Relaxed point defects in LiZnI3 (P1)

Each is one defect in a periodic cell, named by the atoms that it adds and removes. Nearby atoms may have rearranged, and its site needn't be the most stable one. Unless it was free, the lattice is the bulk crystal's, which may come from another functional.

Te in place of one I atom (I35Li12TeZn12, charge +1), loosely relaxed in r2SCAN+rVV10:
60
Lattice="-2.1282 -6.4994 9.18 -10.8465 -2.2278 -9.2724 2.1011 -10.9168 -9.245" pbc="T T T"
Li -8.821 -15.174 -13.819
I -8.653 -12.895 -12.42
I -8.765 -8.904 -12.362
I -4.344 -13.016 -12.233
Zn -6.622 -13.434 -11.004
Zn -6.65 -8.507 -11.01
Zn -10.256 -5.214 -10.772
I -10.778 -15.043 -9.458
I -6.643 -15.356 -9.381
I -6.388 -6.622 -9.355
I -6.576 -10.928 -9.291
Te -10.884 -19.307 -9.221
I -2.252 -10.773 -9.226
I -10.844 -6.893 -9.075
Li -4.341 -15.265 -8.04
Zn -8.434 -2.56 -7.867
Li -8.491 -6.935 -7.79
Zn -8.828 -10.998 -7.648
Zn -4.274 -10.718 -7.608
Zn -0.167 -10.73 -7.587
I -9.261 -17.738 -6.92
I -8.629 -13.284 -6.429
I -0.012 -13.033 -6.374
I -4.341 -13.024 -6.295
I -4.627 -8.62 -6.266
I -4.435 -4.374 -6.305
I -8.628 -4.567 -6.24
I -8.676 -8.987 -6.023
I -0.178 -8.649 -6.038
Li -6.962 -17.496 -4.835
Li -2.282 -4.609 -4.784
Li -10.693 -13.218 -4.697
Li -6.575 -12.987 -4.621
Li -2.098 -12.95 -4.626
Li -11.099 -8.807 -4.624
Li -2.549 -8.708 -4.615
Li -6.47 -4.377 -4.45
I -6.568 -15.339 -3.191
I -2.255 -15.13 -3.088
I -6.409 -10.783 -3.124
I -6.468 -6.669 -3.064
I -10.828 -6.565 -3.085
I -10.458 -11.04 -3.048
I -2.083 -10.798 -2.949
I -2.108 -6.532 -2.948
I -1.308 -1.287 -1.951
Zn -4.327 -11.41 -1.848
Zn -0.111 -14.849 -1.694
Zn -4.394 -6.209 -1.674
I -8.538 -8.85 -0.233
I -4.109 -4.254 -0.101
I -4.504 -13.079 0.007
I -4.31 -8.665 -0.024
I -0.028 -8.714 -0.009
Li -2.152 -13.12 1.24
Zn -6.574 -8.65 1.515
Zn -2.061 -8.524 1.61
I -2.124 -10.822 2.999
I -6.657 -6.535 2.993
I -2.463 -6.562 3.141

Te in place of one I atom (I35Li12TeZn12, atomic moments summing to 0.7 μB), relaxed in r2SCAN+rVV10:
60
Lattice="-2.1282 -6.4994 9.18 -10.8465 -2.2278 -9.2724 2.1011 -10.9168 -9.245" pbc="T T T"
Li -8.782 -15.222 -13.84
I -8.696 -12.998 -12.296
I -8.724 -8.886 -12.297
I -4.309 -13.059 -12.153
Zn -6.611 -8.452 -10.952
Zn -6.578 -13.429 -10.943
I -10.698 -15.381 -9.436
I -6.632 -15.333 -9.283
I -10.822 -10.968 -9.323
I -6.526 -10.938 -9.269
I -2.178 -10.928 -9.27
I -6.417 -6.568 -9.283
Li -4.312 -15.329 -7.977
Li -8.709 -6.625 -7.894
Zn 0.008 -10.891 -7.735
Zn -8.806 -10.917 -7.649
Zn -4.164 -10.806 -7.63
I -8.882 -17.46 -6.283
I -8.686 -13.148 -6.329
I -0.031 -13.11 -6.322
I -4.329 -4.383 -6.264
I -8.64 -4.339 -6.253
I -4.328 -13.07 -6.247
I -8.642 -8.815 -6.168
I -4.544 -8.734 -6.245
I -0.025 -8.81 -6.137
Li -6.696 -17.457 -4.734
Li -10.988 -8.827 -4.689
Li -2.371 -8.8 -4.692
Li -10.816 -13.101 -4.565
Li -6.575 -12.944 -4.566
Li -2.092 -13.067 -4.526
Li -6.456 -4.346 -4.524
Li -2.195 -4.254 -4.519
I -6.498 -15.265 -3.076
I -2.203 -15.343 -3.128
I -10.784 -6.606 -3.124
I -6.5 -6.635 -3.1
I -2.128 -6.595 -3.072
I -10.737 -10.917 -2.968
I -6.506 -10.733 -3.046
I -2.112 -2.037 -3.048
I -2.118 -10.87 -2.896
Zn -4.373 -6.243 -1.779
Zn -0.08 -15.257 -1.667
Zn -4.406 -11.211 -1.7
Zn -0.04 -2.254 -1.506
Te -12.954 -8.749 -0.142
I -8.624 -8.677 -0.056
I -4.122 -4.356 -0.112
I -0.066 -4.439 -0.125
I -4.469 -13.12 -0.049
I -4.324 -8.708 -0.036
Li -2.133 -13.204 1.234
Zn -10.837 -8.589 1.407
Zn -6.636 -8.653 1.609
Zn -2.02 -8.618 1.57
I -2.129 -10.897 2.929
I -2.288 -6.528 2.964
I -6.412 -6.541 3.075
